Relaxed structures from a DFT study of these cases:
- a 2-atom In cluster on bare monoclinic HfO2(-111)
- a single In adatom on bare monoclinic HfO2(-111)
- a 3-atom In cluster on bare monoclinic HfO2(-111)
- a 4-atom In cluster on bare monoclinic HfO2(-111)
- a 5-atom In cluster on bare monoclinic HfO2(-111)
- a 6-atom In cluster on bare monoclinic HfO2(-111)

They can include metastable forms and reference structures, such as a clean host or a free molecule. Learned potentials proposed many of the starting structures, and made any amorphous part.

A slab (Hf36In4O72), relaxed in rev-vdW-DF2 with the first 36 atoms held:
112
Lattice="11.8704 0 0 -4.9449 11.0328 0 0 0 27.3" pbc="T T F"
O 7.924 3.174 2
O 2.319 6.852 2
O -3.286 10.529 2
O 10.59 0.416 2.448
O 4.985 4.093 2.448
O -0.62 7.771 2.448
O 4.385 0.5 2.553
O -1.22 4.177 2.553
O 5.045 7.855 2.553
O 8.164 0.628 2.949
Hf 9.442 2.306 2.904
O 2.559 4.306 2.949
Hf 3.837 5.984 2.904
O -3.046 7.983 2.949
Hf -1.768 9.662 2.904
O 1.771 1.988 3.136
O 8.036 5.665 3.136
O 2.431 9.343 3.136
Hf 3.79 2.556 3.16
Hf -1.815 6.234 3.16
Hf 4.451 9.911 3.16
Hf 6.25 0.095 3.445
Hf 0.579 0.316 3.425
Hf 0.645 3.772 3.445
Hf 6.844 3.994 3.425
Hf 6.91 7.45 3.445
Hf 1.239 7.671 3.425
O 5.826 2.098 3.943
O 0.221 5.776 3.943
O 6.486 9.454 3.943
O -0.571 2.208 4.154
O 5.695 5.886 4.154
O 0.09 9.564 4.154
O 8.513 3.06 4.492
O 2.908 6.738 4.492
O -2.697 10.416 4.492
O -1.871 6.578 5.138
O 4.394 10.25 5.144
O 3.726 2.902 5.151
O 6.642 0.183 5.511
O 1.037 3.846 5.513
O 7.298 7.54 5.51
O 0.232 0.268 5.748
O 6.491 3.943 5.752
O 0.881 7.617 5.753
Hf 5.474 2.031 6.046
Hf 6.141 9.375 6.046
Hf -0.105 5.694 6.053
O 4.21 0.426 6.203
O -1.394 4.1 6.204
O 4.865 7.785 6.228
Hf -0.284 2.244 6.295
Hf 5.974 5.933 6.312
Hf 0.384 9.599 6.299
Hf 8.533 3.523 6.498
Hf 2.911 7.188 6.536
Hf -2.674 10.89 6.514
O 9.639 1.667 6.593
O 4.044 5.346 6.603
O -1.561 9.025 6.611
Hf 8.368 0.069 6.769
Hf 2.76 3.774 6.803
Hf -2.833 7.434 6.753
O 1.757 1.838 7.099
O 8.027 5.508 7.07
O 2.426 9.182 7.075
O 7.212 1.917 7.313
O 1.613 5.59 7.303
O -3.994 9.276 7.306
O 4.513 2.868 7.683
O -1.118 6.52 7.664
O 5.192 10.243 7.676
O -0.275 2.712 8.33
O 6.021 6.411 8.335
O 0.416 10.108 8.318
O 8.833 3.572 8.634
O -2.378 10.926 8.646
O 3.244 7.246 8.701
O 8.041 0.001 8.868
O 2.416 3.684 8.915
O -3.175 7.361 8.859
Hf 7.696 5.436 9.306
Hf 1.449 1.772 9.364
Hf 7.614 1.992 9.375
Hf 2.075 9.123 9.392
Hf -3.596 9.361 9.367
Hf 2.02 5.698 9.517
O 0.826 7.478 9.506
Hf -1.153 6.902 9.636
O 0.232 0.13 9.701
Hf 4.489 3.177 9.672
O 6.524 3.776 9.726
Hf 5.138 10.6 9.651
O 5.726 1.441 9.917
Hf -1.231 3.472 9.9
O 0.064 5.146 9.914
O 6.374 8.835 9.907
Hf -0.524 10.8 9.935
Hf 5.037 7.209 9.951
O 4.1 5.194 10.08
O 9.483 1.619 10.286
O -1.744 8.951 10.283
O 3.264 1.635 10.393
O -2.366 5.344 10.356
O 3.952 9.089 10.362
O 0.987 9.907 10.841
O 0.367 2.628 10.856
O 6.675 6.293 10.852
In 3.177 5.769 12.32
In 0.598 4.166 12.659
In 6.223 5.256 12.754
In 4.368 5.218 15.033

A slab (Hf36In5O72, net moment 1 μB), relaxed in r2SCAN+rVV10 with the first 36 atoms held:
113
Lattice="11.8704 0 0 -4.9449 11.0328 0 0 0 27.3" pbc="T T F"
O 7.924 3.174 2
O 2.319 6.852 2
O -3.286 10.529 2
O 10.59 0.416 2.448
O 4.985 4.093 2.448
O -0.62 7.771 2.448
O 4.385 0.5 2.553
O -1.22 4.177 2.553
O 5.045 7.855 2.553
O 8.164 0.628 2.949
Hf 9.442 2.306 2.904
O 2.559 4.306 2.949
Hf 3.837 5.984 2.904
O -3.046 7.983 2.949
Hf -1.768 9.662 2.904
O 1.771 1.988 3.136
O 8.036 5.665 3.136
O 2.431 9.343 3.136
Hf 3.79 2.556 3.16
Hf -1.815 6.234 3.16
Hf 4.451 9.911 3.16
Hf 6.25 0.095 3.445
Hf 0.579 0.316 3.425
Hf 0.645 3.772 3.445
Hf 6.844 3.994 3.425
Hf 6.91 7.45 3.445
Hf 1.239 7.671 3.425
O 5.826 2.098 3.943
O 0.221 5.776 3.943
O 6.486 9.454 3.943
O -0.571 2.208 4.154
O 5.695 5.886 4.154
O 0.09 9.564 4.154
O 8.513 3.06 4.492
O 2.908 6.738 4.492
O -2.697 10.416 4.492
O 3.733 2.902 5.129
O -1.869 6.565 5.128
O 4.396 10.253 5.133
O 6.638 0.172 5.499
O 1.03 3.851 5.499
O 7.296 7.532 5.499
O 0.233 0.264 5.729
O 6.495 3.946 5.735
O 0.89 7.62 5.734
Hf 5.49 2.03 6.043
Hf -0.111 5.696 6.037
Hf 6.139 9.383 6.031
O 4.222 0.425 6.197
O -1.387 4.1 6.22
O 4.872 7.788 6.202
Hf -0.292 2.242 6.266
Hf 5.978 5.926 6.285
Hf 0.381 9.595 6.276
Hf 8.53 3.508 6.499
Hf 2.926 7.209 6.507
Hf -2.66 10.884 6.479
O 9.644 1.667 6.565
O 4.045 5.362 6.586
O -1.571 9.027 6.568
Hf -2.834 7.433 6.729
Hf 8.36 0.088 6.756
Hf 2.774 3.777 6.751
O 1.76 1.836 7.042
O 8.037 5.497 7.056
O 2.426 9.195 7.055
O 7.225 1.924 7.275
O 1.621 5.604 7.273
O -3.983 9.28 7.273
O 4.485 2.874 7.626
O -1.103 6.565 7.624
O 5.182 10.25 7.641
O -0.256 2.68 8.294
O 6.053 6.454 8.282
O 0.395 10.041 8.29
O 8.848 3.55 8.649
O -2.371 10.944 8.607
O 3.217 7.264 8.653
O 8.03 0.014 8.85
O -3.166 7.353 8.824
O 2.415 3.672 8.852
Hf 1.449 1.74 9.234
Hf 7.71 5.433 9.275
Hf 2.075 9.134 9.346
Hf -3.589 9.357 9.322
Hf 7.641 1.991 9.43
Hf 1.996 5.693 9.404
O 6.476 3.804 9.521
O 0.254 0.113 9.64
Hf 4.471 3.211 9.617
Hf -1.143 6.894 9.593
O 0.848 7.473 9.574
Hf 5.152 10.594 9.605
O 5.655 1.449 9.743
O 0.054 5.127 9.74
Hf -1.191 3.465 9.86
Hf 5.057 7.211 9.857
O 6.392 8.829 9.868
Hf -0.518 10.807 9.881
O 4.043 5.25 9.988
O 9.605 1.561 10.162
O -1.742 8.959 10.221
O -2.341 5.349 10.317
O 3.957 9.066 10.293
O 3.202 1.669 10.394
O 0.417 2.618 10.801
O 6.642 6.267 10.788
O 0.997 9.957 10.785
In 6.823 2.809 12.315
In 3.179 5.553 12.263
In 1.914 2.725 12.479
In 6.077 5.642 12.839
In 4.6 3.423 14.177

A slab (Hf36In5O72, net moment 1 μB), relaxed in r2SCAN+rVV10 with the first 36 atoms held:
113
Lattice="11.8704 0 0 -4.9449 11.0328 0 0 0 27.3" pbc="T T F"
O 7.924 3.174 2
O 2.319 6.852 2
O -3.286 10.529 2
O 10.59 0.416 2.448
O 4.985 4.093 2.448
O -0.62 7.771 2.448
O 4.385 0.5 2.553
O -1.22 4.177 2.553
O 5.045 7.855 2.553
O 8.164 0.628 2.949
Hf 9.442 2.306 2.904
O 2.559 4.306 2.949
Hf 3.837 5.984 2.904
O -3.046 7.983 2.949
Hf -1.768 9.662 2.904
O 1.771 1.988 3.136
O 8.036 5.665 3.136
O 2.431 9.343 3.136
Hf 3.79 2.556 3.16
Hf -1.815 6.234 3.16
Hf 4.451 9.911 3.16
Hf 6.25 0.095 3.445
Hf 0.579 0.316 3.425
Hf 0.645 3.772 3.445
Hf 6.844 3.994 3.425
Hf 6.91 7.45 3.445
Hf 1.239 7.671 3.425
O 5.826 2.098 3.943
O 0.221 5.776 3.943
O 6.486 9.454 3.943
O -0.571 2.208 4.154
O 5.695 5.886 4.154
O 0.09 9.564 4.154
O 8.513 3.06 4.492
O 2.908 6.738 4.492
O -2.697 10.416 4.492
O 3.737 2.892 5.125
O -1.869 6.567 5.132
O 4.391 10.259 5.138
O 6.642 0.167 5.502
O 1.03 3.856 5.496
O 7.297 7.537 5.501
O 0.228 0.268 5.736
O 6.488 3.943 5.735
O 0.892 7.621 5.73
Hf 5.504 2.019 6.038
Hf -0.124 5.698 6.032
Hf 6.132 9.393 6.042
O 4.222 0.423 6.208
O -1.394 4.109 6.221
O 4.874 7.783 6.192
Hf -0.29 2.253 6.293
Hf 5.986 5.921 6.279
Hf 0.37 9.598 6.267
Hf 8.524 3.519 6.513
Hf 2.94 7.205 6.483
Hf -2.671 10.881 6.482
O 9.65 1.679 6.577
O 4.038 5.351 6.575
O -1.574 9.027 6.556
Hf 2.771 3.756 6.727
Hf -2.843 7.432 6.741
Hf 8.38 0.105 6.779
O 1.77 1.829 7.045
O 8.031 5.512 7.048
O 2.42 9.193 7.057
O 7.228 1.923 7.271
O 1.613 5.596 7.274
O -3.99 9.287 7.282
O 4.486 2.869 7.619
O -1.075 6.584 7.638
O 5.168 10.236 7.658
O -0.226 2.733 8.299
O 6.011 6.412 8.284
O 0.378 10.021 8.3
O 3.213 7.246 8.6
O -2.366 10.927 8.611
O 8.834 3.577 8.657
O 2.433 3.675 8.826
O -3.174 7.37 8.824
O 8.012 0 8.874
Hf 2.108 9.09 9.243
Hf 1.433 1.753 9.27
Hf 7.672 5.449 9.34
Hf 2.003 5.676 9.325
Hf -3.602 9.354 9.338
Hf 7.613 2.019 9.457
O 6.428 3.801 9.477
Hf 4.457 3.216 9.584
Hf -1.13 6.933 9.603
O 0.258 0.101 9.665
O 5.654 1.453 9.745
O 0.897 7.477 9.664
Hf 5.143 10.553 9.668
O 0.102 5.159 9.841
O 6.365 8.799 9.823
Hf -1.244 3.542 9.881
Hf 5.081 7.124 9.891
Hf -0.547 10.836 9.855
O 9.707 1.548 9.977
O 3.862 5.28 10.214
O -1.723 8.976 10.235
O 3.252 1.661 10.321
O -2.315 5.424 10.278
O 3.879 8.986 10.321
O 0.407 2.623 10.794
O 6.59 6.245 10.78
O 1.053 9.983 10.806
In 8.773 2.207 12.217
In 2.467 10.468 12.455
In -0.083 2.033 12.798
In 5.21 10.323 13.357
In 10.133 1.763 15.098

A slab (Hf36In5O72, net moment 1 μB), relaxed in r2SCAN+rVV10 with the first 36 atoms held:
113
Lattice="11.8704 0 0 -4.9449 11.0328 0 0 0 27.3" pbc="T T F"
O 7.924 3.174 2
O 2.319 6.852 2
O -3.286 10.529 2
O 10.59 0.416 2.448
O 4.985 4.093 2.448
O -0.62 7.771 2.448
O 4.385 0.5 2.553
O -1.22 4.177 2.553
O 5.045 7.855 2.553
O 8.164 0.628 2.949
Hf 9.442 2.306 2.904
O 2.559 4.306 2.949
Hf 3.837 5.984 2.904
O -3.046 7.983 2.949
Hf -1.768 9.662 2.904
O 1.771 1.988 3.136
O 8.036 5.665 3.136
O 2.431 9.343 3.136
Hf 3.79 2.556 3.16
Hf -1.815 6.234 3.16
Hf 4.451 9.911 3.16
Hf 6.25 0.095 3.445
Hf 0.579 0.316 3.425
Hf 0.645 3.772 3.445
Hf 6.844 3.994 3.425
Hf 6.91 7.45 3.445
Hf 1.239 7.671 3.425
O 5.826 2.098 3.943
O 0.221 5.776 3.943
O 6.486 9.454 3.943
O -0.571 2.208 4.154
O 5.695 5.886 4.154
O 0.09 9.564 4.154
O 8.513 3.06 4.492
O 2.908 6.738 4.492
O -2.697 10.416 4.492
O 3.739 2.892 5.129
O -1.871 6.584 5.135
O 4.4 10.261 5.126
O 6.638 0.182 5.5
O 1.033 3.858 5.494
O 7.301 7.525 5.502
O 0.225 0.267 5.732
O 6.497 3.946 5.731
O 0.888 7.623 5.738
Hf 5.488 2.018 6.03
Hf -0.127 5.707 6.029
Hf 6.152 9.382 6.052
O 4.213 0.432 6.21
O -1.395 4.109 6.17
O 4.876 7.78 6.184
Hf -0.29 2.241 6.266
Hf 5.982 5.923 6.272
Hf 0.376 9.607 6.293
Hf 8.541 3.546 6.49
Hf 2.935 7.216 6.484
Hf -2.68 10.868 6.5
O 9.65 1.679 6.595
O 4.035 5.35 6.567
O -1.558 9.029 6.585
Hf 8.388 0.074 6.744
Hf 2.77 3.765 6.726
Hf -2.842 7.454 6.768
O 1.765 1.832 7.036
O 2.433 9.191 7.042
O 8.026 5.521 7.064
O 7.223 1.928 7.275
O 1.612 5.599 7.275
O -3.975 9.281 7.267
O 4.526 2.9 7.638
O 5.139 10.204 7.64
O -1.095 6.537 7.651
O -0.227 2.79 8.267
O 5.992 6.389 8.285
O 0.431 10.078 8.296
O 8.837 3.575 8.605
O 3.222 7.241 8.599
O -2.35 10.969 8.656
O 8.035 0.017 8.846
O 2.437 3.684 8.815
O -3.187 7.369 8.863
Hf 1.433 1.762 9.251
Hf 7.603 2.02 9.319
Hf 7.706 5.478 9.324
Hf 2.005 5.67 9.326
Hf 2.074 9.117 9.291
O 0.161 0.14 9.359
Hf -3.575 9.392 9.434
Hf 4.487 3.277 9.598
O 6.499 3.825 9.636
Hf -1.109 6.856 9.623
O 0.91 7.444 9.65
Hf 5.097 10.589 9.651
O 5.688 1.506 9.839
Hf 5.033 7.163 9.842
O 6.343 8.826 9.815
Hf -1.208 3.453 9.854
O 0.128 5.099 9.887
Hf -0.551 10.888 9.903
O -1.511 8.889 9.977
O 9.457 1.646 10.213
O 3.884 5.298 10.213
O 3.261 1.782 10.337
O -2.332 5.311 10.311
O 3.905 9.01 10.291
O 0.291 2.447 10.779
O 6.626 6.337 10.788
O 1.065 9.984 10.791
In 0.124 0.483 12.203
In -2.067 9.064 12.265
In 6.922 8.177 12.37
In 3.016 1.048 12.721
In 0.837 10.106 13.059

A slab (Hf36In5O72, net moment 1 μB), relaxed in r2SCAN+rVV10 with the first 36 atoms held:
113
Lattice="11.8704 0 0 -4.9449 11.0328 0 0 0 27.3" pbc="T T F"
O 7.924 3.174 2
O 2.319 6.852 2
O -3.286 10.529 2
O 10.59 0.416 2.448
O 4.985 4.093 2.448
O -0.62 7.771 2.448
O 4.385 0.5 2.553
O -1.22 4.177 2.553
O 5.045 7.855 2.553
O 8.164 0.628 2.949
Hf 9.442 2.306 2.904
O 2.559 4.306 2.949
Hf 3.837 5.984 2.904
O -3.046 7.983 2.949
Hf -1.768 9.662 2.904
O 1.771 1.988 3.136
O 8.036 5.665 3.136
O 2.431 9.343 3.136
Hf 3.79 2.556 3.16
Hf -1.815 6.234 3.16
Hf 4.451 9.911 3.16
Hf 6.25 0.095 3.445
Hf 0.579 0.316 3.425
Hf 0.645 3.772 3.445
Hf 6.844 3.994 3.425
Hf 6.91 7.45 3.445
Hf 1.239 7.671 3.425
O 5.826 2.098 3.943
O 0.221 5.776 3.943
O 6.486 9.454 3.943
O -0.571 2.208 4.154
O 5.695 5.886 4.154
O 0.09 9.564 4.154
O 8.513 3.06 4.492
O 2.908 6.738 4.492
O -2.697 10.416 4.492
O 3.731 2.904 5.139
O -1.868 6.572 5.125
O 4.398 10.247 5.128
O 6.636 0.181 5.499
O 1.039 3.844 5.504
O 7.296 7.537 5.497
O 0.233 0.266 5.729
O 6.493 3.947 5.74
O 0.886 7.622 5.734
Hf 5.471 2.04 6.047
Hf -0.102 5.695 6.041
Hf 6.144 9.374 6.031
O 4.214 0.426 6.187
O -1.384 4.104 6.199
O 4.869 7.789 6.207
Hf -0.285 2.243 6.266
Hf 5.978 5.931 6.298
Hf 0.374 9.599 6.269
Hf 8.539 3.536 6.488
Hf 2.923 7.19 6.501
Hf -2.666 10.885 6.485
O 9.641 1.673 6.556
O 4.046 5.354 6.58
O -1.564 9.028 6.575
Hf 8.374 0.093 6.725
Hf -2.832 7.432 6.728
Hf 2.78 3.776 6.785
O 8.037 5.512 7.044
O 2.426 9.19 7.037
O 1.762 1.831 7.06
O 7.223 1.929 7.278
O 1.625 5.6 7.272
O -3.988 9.277 7.276
O -1.11 6.553 7.621
O 5.187 10.258 7.633
O 4.503 2.863 7.67
O -0.281 2.674 8.29
O 6.037 6.431 8.293
O 0.42 10.088 8.287
O 8.843 3.562 8.608
O 3.204 7.286 8.645
O -2.362 10.914 8.602
O 8.032 0.01 8.809
O -3.171 7.359 8.829
O 2.405 3.672 8.878
Hf 1.454 1.748 9.255
Hf 7.607 1.995 9.335
Hf 7.673 5.439 9.289
Hf 2.131 9.114 9.254
Hf -3.6 9.354 9.327
Hf 2.015 5.689 9.451
O 0.817 7.487 9.541
O 0.243 0.13 9.62
O 6.51 3.769 9.634
Hf -1.177 6.877 9.598
Hf 5.149 10.622 9.596
Hf 4.482 3.206 9.699
O 0.044 5.134 9.75
Hf -1.203 3.481 9.847
O 5.718 1.412 9.858
O 4.084 5.248 9.921
Hf 5.037 7.217 9.911
O 6.378 8.854 9.875
Hf -0.529 10.798 9.871
O 9.488 1.605 10.222
O -1.737 8.97 10.223
O 3.235 1.61 10.317
O -2.365 5.331 10.314
O 3.953 9.117 10.268
O 0.389 2.626 10.793
O 6.659 6.298 10.785
O 1.003 9.827 10.807
In 3.258 5.854 12.225
In 0.841 7.91 12.164
In 1.81 3.124 12.508
In 6.235 5.684 12.936
In 4.6 3.172 13.372

A slab (Hf36In5O72, net moment 1 μB), relaxed in r2SCAN+rVV10 with the first 36 atoms held:
113
Lattice="11.8704 0 0 -4.9449 11.0328 0 0 0 27.3" pbc="T T F"
O 7.924 3.174 2
O 2.319 6.852 2
O -3.286 10.529 2
O 10.59 0.416 2.448
O 4.985 4.093 2.448
O -0.62 7.771 2.448
O 4.385 0.5 2.553
O -1.22 4.177 2.553
O 5.045 7.855 2.553
O 8.164 0.628 2.949
Hf 9.442 2.306 2.904
O 2.559 4.306 2.949
Hf 3.837 5.984 2.904
O -3.046 7.983 2.949
Hf -1.768 9.662 2.904
O 1.771 1.988 3.136
O 8.036 5.665 3.136
O 2.431 9.343 3.136
Hf 3.79 2.556 3.16
Hf -1.815 6.234 3.16
Hf 4.451 9.911 3.16
Hf 6.25 0.095 3.445
Hf 0.579 0.316 3.425
Hf 0.645 3.772 3.445
Hf 6.844 3.994 3.425
Hf 6.91 7.45 3.445
Hf 1.239 7.671 3.425
O 5.826 2.098 3.943
O 0.221 5.776 3.943
O 6.486 9.454 3.943
O -0.571 2.208 4.154
O 5.695 5.886 4.154
O 0.09 9.564 4.154
O 8.513 3.06 4.492
O 2.908 6.738 4.492
O -2.697 10.416 4.492
O 3.734 2.908 5.127
O -1.868 6.571 5.125
O 4.398 10.258 5.131
O 6.64 0.173 5.498
O 1.032 3.853 5.498
O 7.299 7.534 5.498
O 0.232 0.267 5.728
O 6.492 3.948 5.735
O 0.889 7.622 5.734
Hf 5.492 2.028 6.041
Hf -0.111 5.694 6.035
Hf 6.14 9.381 6.03
O 4.219 0.427 6.184
O -1.391 4.103 6.207
O 4.87 7.79 6.19
Hf -0.291 2.242 6.263
Hf 5.98 5.926 6.285
Hf 0.384 9.594 6.275
Hf 8.53 3.514 6.499
Hf 2.927 7.215 6.506
Hf -2.659 10.889 6.479
O 9.65 1.667 6.57
O 4.05 5.361 6.591
O -1.564 9.028 6.576
Hf 2.777 3.781 6.747
Hf -2.832 7.438 6.726
Hf 8.362 0.092 6.752
O 1.762 1.836 7.039
O 2.432 9.196 7.05
O 8.042 5.498 7.051
O 7.226 1.925 7.272
O 1.622 5.606 7.27
O -3.981 9.284 7.273
O 4.484 2.865 7.625
O -1.103 6.557 7.623
O 5.182 10.242 7.64
O -0.251 2.703 8.289
O 6.058 6.474 8.277
O 0.405 10.063 8.283
O 8.858 3.55 8.645
O 3.23 7.267 8.649
O -2.358 10.95 8.608
O 8.031 0.02 8.845
O 2.418 3.679 8.845
O -3.164 7.359 8.819
Hf 1.454 1.744 9.227
Hf 7.717 5.437 9.271
Hf 2.087 9.134 9.34
Hf -3.58 9.359 9.32
Hf 7.649 1.996 9.424
Hf 2.003 5.697 9.394
O 6.476 3.807 9.479
O 0.85 7.481 9.538
O 0.254 0.121 9.607
Hf 4.479 3.217 9.61
Hf -1.138 6.899 9.588
Hf 5.157 10.6 9.601
O 5.662 1.454 9.751
O 0.065 5.135 9.756
Hf -1.18 3.472 9.86
Hf 5.068 7.219 9.861
O 6.406 8.836 9.888
Hf -0.505 10.811 9.877
O 4.051 5.252 9.978
O 9.61 1.561 10.161
O -1.733 8.958 10.213
O -2.336 5.353 10.309
O 3.963 9.073 10.289
O 3.2 1.683 10.397
O 0.428 2.613 10.796
O 6.654 6.258 10.78
O 1.005 9.947 10.778
In 3.199 5.594 12.232
In 6.871 2.904 12.303
In 1.991 2.739 12.425
In 6.063 5.696 12.861
In 4.582 3.307 14.098

A slab (Hf36In5O72, net moment 1 μB), relaxed in PBEsol with the first 36 atoms held:
113
Lattice="11.8704 0 0 -4.9449 11.0328 0 0 0 27.3" pbc="T T F"
O 7.924 3.174 2
O 2.319 6.852 2
O -3.286 10.529 2
O 10.59 0.416 2.448
O 4.985 4.093 2.448
O -0.62 7.771 2.448
O 4.385 0.5 2.553
O -1.22 4.177 2.553
O 5.045 7.855 2.553
O 8.164 0.628 2.949
Hf 9.442 2.306 2.904
O 2.559 4.306 2.949
Hf 3.837 5.984 2.904
O -3.046 7.983 2.949
Hf -1.768 9.662 2.904
O 1.771 1.988 3.136
O 8.036 5.665 3.136
O 2.431 9.343 3.136
Hf 3.79 2.556 3.16
Hf -1.815 6.234 3.16
Hf 4.451 9.911 3.16
Hf 6.25 0.095 3.445
Hf 0.579 0.316 3.425
Hf 0.645 3.772 3.445
Hf 6.844 3.994 3.425
Hf 6.91 7.45 3.445
Hf 1.239 7.671 3.425
O 5.826 2.098 3.943
O 0.221 5.776 3.943
O 6.486 9.454 3.943
O -0.571 2.208 4.154
O 5.695 5.886 4.154
O 0.09 9.564 4.154
O 8.513 3.06 4.492
O 2.908 6.738 4.492
O -2.697 10.416 4.492
O 3.736 2.886 5.129
O -1.874 6.578 5.134
O 4.398 10.256 5.127
O 6.636 0.183 5.499
O 1.03 3.858 5.493
O 7.297 7.526 5.501
O 0.226 0.264 5.727
O 6.498 3.944 5.727
O 0.889 7.621 5.734
Hf 5.484 2.013 6.023
Hf -0.13 5.702 6.021
Hf 6.149 9.377 6.045
O 4.211 0.428 6.213
O -1.397 4.105 6.175
O 4.872 7.778 6.184
Hf -0.287 2.241 6.264
Hf 5.983 5.923 6.269
Hf 0.378 9.608 6.294
Hf 8.535 3.541 6.489
Hf 2.929 7.213 6.484
Hf -2.686 10.864 6.5
O 9.649 1.679 6.593
O 4.034 5.35 6.568
O -1.56 9.028 6.581
Hf 8.387 0.075 6.746
Hf 2.769 3.765 6.729
Hf -2.843 7.455 6.769
O 1.759 1.83 7.037
O 2.427 9.191 7.043
O 8.02 5.519 7.065
O 7.222 1.924 7.272
O 1.611 5.594 7.272
O -3.976 9.278 7.266
O 4.523 2.9 7.63
O -1.096 6.54 7.642
O 5.14 10.207 7.635
O -0.231 2.781 8.267
O 5.991 6.396 8.282
O 0.424 10.068 8.303
O 8.83 3.573 8.607
O 3.212 7.241 8.601
O -2.352 10.967 8.654
O 8.03 0.012 8.843
O 2.433 3.677 8.814
O -3.189 7.366 8.858
Hf 1.429 1.753 9.254
Hf 7.601 2.018 9.313
Hf 7.699 5.474 9.321
Hf 2.003 5.668 9.319
Hf 2.063 9.11 9.292
O 0.157 0.131 9.365
Hf -3.57 9.392 9.431
Hf 4.483 3.271 9.587
O 6.493 3.82 9.632
Hf -1.114 6.846 9.612
Hf 5.088 10.584 9.642
O 0.905 7.435 9.662
O 5.686 1.505 9.84
Hf -1.212 3.449 9.847
Hf 5.03 7.156 9.839
O 6.344 8.823 9.819
O 0.123 5.094 9.882
Hf -0.555 10.886 9.91
O -1.514 8.88 9.977
O 9.453 1.639 10.209
O 3.879 5.292 10.204
O 3.262 1.781 10.337
O -2.335 5.308 10.304
O 3.904 9.008 10.285
O 0.28 2.445 10.779
O 6.61 6.322 10.785
O 1.056 9.976 10.798
In 0.106 0.468 12.179
In 6.902 8.243 12.333
In -2.076 9.038 12.269
In 2.98 0.99 12.706
In 0.786 10.127 13.079

A slab (Hf36In5O72, net moment 1 μB), relaxed in rev-vdW-DF2 with the first 36 atoms held:
113
Lattice="11.8704 0 0 -4.9449 11.0328 0 0 0 27.3" pbc="T T F"
O 7.924 3.174 2
O 2.319 6.852 2
O -3.286 10.529 2
O 10.59 0.416 2.448
O 4.985 4.093 2.448
O -0.62 7.771 2.448
O 4.385 0.5 2.553
O -1.22 4.177 2.553
O 5.045 7.855 2.553
O 8.164 0.628 2.949
Hf 9.442 2.306 2.904
O 2.559 4.306 2.949
Hf 3.837 5.984 2.904
O -3.046 7.983 2.949
Hf -1.768 9.662 2.904
O 1.771 1.988 3.136
O 8.036 5.665 3.136
O 2.431 9.343 3.136
Hf 3.79 2.556 3.16
Hf -1.815 6.234 3.16
Hf 4.451 9.911 3.16
Hf 6.25 0.095 3.445
Hf 0.579 0.316 3.425
Hf 0.645 3.772 3.445
Hf 6.844 3.994 3.425
Hf 6.91 7.45 3.445
Hf 1.239 7.671 3.425
O 5.826 2.098 3.943
O 0.221 5.776 3.943
O 6.486 9.454 3.943
O -0.571 2.208 4.154
O 5.695 5.886 4.154
O 0.09 9.564 4.154
O 8.513 3.06 4.492
O 2.908 6.738 4.492
O -2.697 10.416 4.492
O 3.733 2.888 5.143
O -1.877 6.583 5.15
O 4.396 10.259 5.139
O 6.64 0.185 5.512
O 1.036 3.859 5.507
O 7.303 7.527 5.515
O 0.223 0.263 5.749
O 6.495 3.943 5.748
O 0.885 7.62 5.755
Hf 5.484 2.016 6.045
Hf -0.131 5.707 6.043
Hf 6.151 9.379 6.067
O 4.207 0.428 6.234
O -1.399 4.105 6.192
O 4.871 7.776 6.202
Hf -0.286 2.243 6.29
Hf 5.984 5.924 6.293
Hf 0.377 9.61 6.319
Hf 8.533 3.537 6.512
Hf 2.927 7.207 6.504
Hf -2.689 10.858 6.524
O 9.649 1.675 6.616
O 4.034 5.344 6.588
O -1.56 9.022 6.605
Hf 8.386 0.068 6.771
Hf 2.767 3.756 6.758
Hf -2.847 7.448 6.802
O 1.76 1.826 7.07
O 8.022 5.516 7.095
O 2.428 9.188 7.069
O 7.215 1.919 7.31
O 1.603 5.59 7.311
O -3.983 9.273 7.308
O 4.528 2.891 7.674
O -1.094 6.531 7.688
O 5.141 10.195 7.674
O -0.239 2.776 8.311
O 5.985 6.383 8.324
O 0.414 10.061 8.342
O 8.836 3.571 8.642
O 3.221 7.238 8.633
O -2.351 10.96 8.7
O 8.031 0.006 8.884
O 2.433 3.674 8.858
O -3.19 7.362 8.911
Hf 1.427 1.751 9.309
Hf 2.066 9.109 9.337
O 0.151 0.129 9.422
Hf 7.598 2.012 9.366
Hf 7.7 5.469 9.375
Hf 2.001 5.664 9.373
Hf -3.58 9.385 9.502
Hf 4.479 3.266 9.647
O 6.492 3.816 9.691
Hf -1.117 6.847 9.672
O 0.904 7.436 9.715
Hf 5.088 10.576 9.696
O 5.686 1.496 9.905
Hf -1.214 3.442 9.913
O 0.124 5.089 9.946
Hf 5.029 7.152 9.897
O 6.335 8.815 9.873
Hf -0.562 10.876 9.974
O -1.52 8.877 10.063
O 9.444 1.635 10.285
O 3.87 5.29 10.282
O 3.256 1.775 10.406
O -2.342 5.302 10.384
O 3.894 9 10.365
O 0.289 2.443 10.847
O 6.615 6.314 10.852
O 1.072 9.977 10.855
In 0.073 0.471 12.332
In -2.075 9.075 12.395
In 6.905 8.133 12.532
In 3.018 1.097 12.859
In 0.93 10.078 13.159
